Relaxed structures: P-3m1 BaMg2P2(0001) on P63mc CdS(11-20)

6 cells of BaMg2P2(0001) on 2 of CdS(11-20), with [1-100] along [1-100]; the film is strained by +3.6% and −4.6% in the plane and +0.6% along its normal. The learned potential PET-MAD placed the film on the substrate, for up to three pairs of terminations. DFT then relaxed up to 6 Å on each side of the interface, with the rest of the substrate held and the rest of the film rigid, and the same atoms of each slab alone.

The interface (18 Ba, 36 Cd, 36 Mg, 36 P and 36 S atoms), relaxed in r2SCAN+rVV10:
162
Lattice="0 7.1867 0 -13.5215 0 0 0 0 53.76" pbc="T T F"
S -12.779 2.268 7.067
S -6.018 2.268 7.067
S -9.399 4.918 7.071
S -2.638 4.918 7.071
Cd -10.474 2.802 7.686
Cd -3.713 2.802 7.686
Cd -7.093 4.382 7.685
Cd -0.332 4.382 7.685
Cd -6.769 1.165 9.188
Cd -0.008 1.165 9.188
Cd -10.15 6.02 9.192
Cd -3.39 6.02 9.192
S -9.335 1.238 9.289
S -2.574 1.238 9.289
S -12.716 5.948 9.288
S -5.955 5.948 9.288
S -12.713 2.373 11.31
S -5.952 2.373 11.31
S -9.332 4.813 11.311
S -2.571 4.813 11.311
Cd -10.165 2.417 11.382
Cd -3.404 2.417 11.382
Cd -6.784 4.767 11.382
Cd -0.023 4.767 11.382
Cd -13.519 1.198 13.407
S -9.299 1.198 13.407
Cd -6.758 1.198 13.407
S -2.538 1.198 13.407
S -12.679 5.989 13.407
Cd -10.138 5.989 13.407
S -5.918 5.989 13.407
Cd -3.378 5.989 13.407
S -12.679 2.396 15.482
Cd -10.138 2.396 15.482
S -5.918 2.396 15.482
Cd -3.378 2.396 15.482
Cd -13.519 4.791 15.482
S -9.299 4.791 15.482
Cd -6.758 4.791 15.482
S -2.538 4.791 15.482
Cd -13.519 1.198 17.557
S -9.299 1.198 17.557
Cd -6.758 1.198 17.557
S -2.538 1.198 17.557
S -12.679 5.989 17.557
Cd -10.138 5.989 17.557
S -5.918 5.989 17.557
Cd -3.378 5.989 17.557
S -12.614 2.454 19.512
S -9.155 4.753 19.508
Cd -0.09 4.768 19.592
Cd -10.068 2.406 19.663
S -5.918 2.387 19.652
Cd -3.388 2.376 19.651
Cd -6.612 4.842 19.734
S -2.617 4.791 19.651
Cd -0.15 1.064 21.294
Cd -10.107 6.075 21.386
S -12.621 6.023 21.533
S -9.172 1.193 21.694
S -2.635 1.141 21.76
Cd -6.587 1.242 21.815
Cd -3.402 5.878 21.839
S -5.969 5.958 21.965
S -12.717 2.338 23.305
S -9.817 4.684 23.471
S -2.062 4.727 23.598
Cd -10.202 2.088 23.811
Cd -7.318 4.748 23.837
Cd -12.944 4.885 23.766
S -6.065 2.533 23.9
Cd -1.811 2.185 23.966
Mg -10.23 5.845 25.622
Mg -12.686 2.27 25.748
Mg -1.735 5.87 25.733
Mg -7.718 2.264 25.83
Mg -4.251 2.519 25.796
Mg -5.743 6.01 26.203
P -10.246 1.199 26.26
P -1.552 1.205 26.326
P -12.652 4.822 26.407
P -7.964 4.777 26.537
P -3.718 4.739 26.904
P -5.888 1.105 27.1
Ba -10.338 3.593 28.614
Ba -1.422 3.578 28.666
Ba -12.674 7.178 28.654
Ba -3.578 0.047 28.779
Ba -8.175 7.176 28.754
Ba -5.891 3.617 28.881
P -12.649 2.444 30.837
P -8.142 2.444 30.837
P -3.635 2.444 30.837
P -10.396 6.038 30.837
P -5.889 6.038 30.837
P -1.381 6.038 30.837
Mg -10.396 1.292 31.604
Mg -5.888 1.292 31.604
Mg -1.381 1.292 31.604
Mg -12.649 4.886 31.604
Mg -8.142 4.886 31.604
Mg -3.635 4.886 31.604
Mg -12.649 2.401 33.457
Mg -8.142 2.401 33.457
Mg -3.635 2.401 33.457
Mg -10.396 5.995 33.457
Mg -5.888 5.995 33.457
Mg -1.381 5.995 33.457
P -10.395 1.251 34.225
P -5.888 1.251 34.225
P -1.381 1.251 34.225
P -12.649 4.844 34.225
P -8.142 4.844 34.225
P -3.635 4.844 34.225
Ba -12.649 0.05 36.341
Ba -8.142 0.05 36.341
Ba -3.634 0.05 36.341
Ba -10.395 3.643 36.341
Ba -5.888 3.643 36.341
Ba -1.381 3.643 36.341
P -12.649 2.444 38.458
P -8.142 2.444 38.458
P -3.635 2.444 38.458
P -10.396 6.038 38.458
P -5.889 6.038 38.458
P -1.381 6.038 38.458
Mg -10.396 1.292 39.225
Mg -5.888 1.292 39.225
Mg -1.381 1.292 39.225
Mg -12.649 4.886 39.225
Mg -8.142 4.886 39.225
Mg -3.635 4.886 39.225
Mg -12.649 2.401 41.079
Mg -8.142 2.401 41.079
Mg -3.635 2.401 41.079
Mg -10.396 5.995 41.079
Mg -5.888 5.995 41.079
Mg -1.381 5.995 41.079
P -10.395 1.251 41.846
P -5.888 1.251 41.846
P -1.381 1.251 41.846
P -12.649 4.844 41.846
P -8.142 4.844 41.846
P -3.635 4.844 41.846
Ba -12.646 0.083 43.946
Ba -8.139 0.083 43.946
Ba -3.632 0.083 43.946
Ba -10.393 3.676 43.946
Ba -5.886 3.676 43.946
Ba -1.379 3.676 43.946
P -12.653 2.478 46.14
P -8.146 2.478 46.14
P -3.639 2.478 46.14
P -10.4 6.071 46.14
P -5.893 6.071 46.14
P -1.385 6.071 46.14
Mg -10.402 1.332 46.706
Mg -5.895 1.332 46.706
Mg -1.388 1.332 46.706
Mg -12.656 4.925 46.706
Mg -8.148 4.925 46.706
Mg -3.641 4.925 46.706

The strained slab of P-3m1 BaMg2P2(0001) alone (18 Ba, 36 Mg and 36 P atoms), relaxed in r2SCAN+rVV10:
90
Lattice="0 7.1867 0 -13.5215 0 0 0 0 34.56" pbc="T T F"
Mg -12.656 2.338 6.903
Mg -8.149 2.337 6.903
Mg -3.643 2.337 6.903
Mg -10.403 5.93 6.903
Mg -5.896 5.931 6.903
Mg -1.389 5.932 6.903
P -10.403 1.187 7.481
P -5.896 1.187 7.482
P -1.388 1.188 7.481
P -12.657 4.781 7.481
P -8.149 4.781 7.481
P -3.642 4.78 7.481
Ba -10.403 3.592 9.659
Ba -5.896 3.592 9.66
Ba -1.389 3.592 9.659
Ba -12.657 7.186 9.659
Ba -8.149 7.186 9.658
Ba -3.642 7.186 9.658
P -12.656 2.433 11.773
P -8.149 2.433 11.773
P -3.642 2.433 11.773
P -10.402 6.026 11.773
P -5.895 6.026 11.773
P -1.388 6.026 11.773
Mg -10.402 1.281 12.54
Mg -5.895 1.281 12.54
Mg -1.388 1.281 12.54
Mg -12.656 4.874 12.54
Mg -8.149 4.874 12.54
Mg -3.642 4.874 12.54
Mg -12.656 2.39 14.394
Mg -8.149 2.39 14.394
Mg -3.642 2.39 14.394
Mg -10.402 5.983 14.394
Mg -5.895 5.983 14.394
Mg -1.388 5.983 14.394
P -10.402 1.239 15.161
P -5.895 1.239 15.161
P -1.388 1.239 15.161
P -12.656 4.833 15.161
P -8.148 4.833 15.161
P -3.641 4.833 15.161
Ba -12.655 0.039 17.278
Ba -8.148 0.039 17.278
Ba -3.641 0.039 17.278
Ba -10.402 3.632 17.278
Ba -5.895 3.632 17.278
Ba -1.387 3.632 17.278
P -12.656 2.433 19.395
P -8.149 2.433 19.395
P -3.642 2.433 19.395
P -10.402 6.026 19.395
P -5.895 6.026 19.395
P -1.388 6.026 19.395
Mg -10.402 1.281 20.162
Mg -5.895 1.281 20.162
Mg -1.388 1.281 20.162
Mg -12.656 4.874 20.162
Mg -8.149 4.874 20.162
Mg -3.642 4.874 20.162
Mg -12.656 2.39 22.015
Mg -8.149 2.39 22.015
Mg -3.642 2.39 22.015
Mg -10.402 5.983 22.015
Mg -5.895 5.983 22.015
Mg -1.388 5.983 22.015
P -10.402 1.239 22.783
P -5.895 1.239 22.783
P -1.388 1.239 22.783
P -12.656 4.833 22.783
P -8.148 4.833 22.783
P -3.641 4.833 22.783
Ba -12.653 0.071 24.882
Ba -8.146 0.071 24.882
Ba -3.639 0.071 24.882
Ba -10.399 3.664 24.882
Ba -5.892 3.664 24.882
Ba -1.385 3.664 24.882
P -12.66 2.467 27.076
P -8.153 2.467 27.076
P -3.646 2.467 27.076
P -10.406 6.06 27.076
P -5.899 6.06 27.076
P -1.392 6.06 27.076
Mg -10.409 1.321 27.642
Mg -5.901 1.321 27.642
Mg -1.394 1.321 27.642
Mg -12.662 4.914 27.642
Mg -8.155 4.914 27.642
Mg -3.648 4.914 27.642
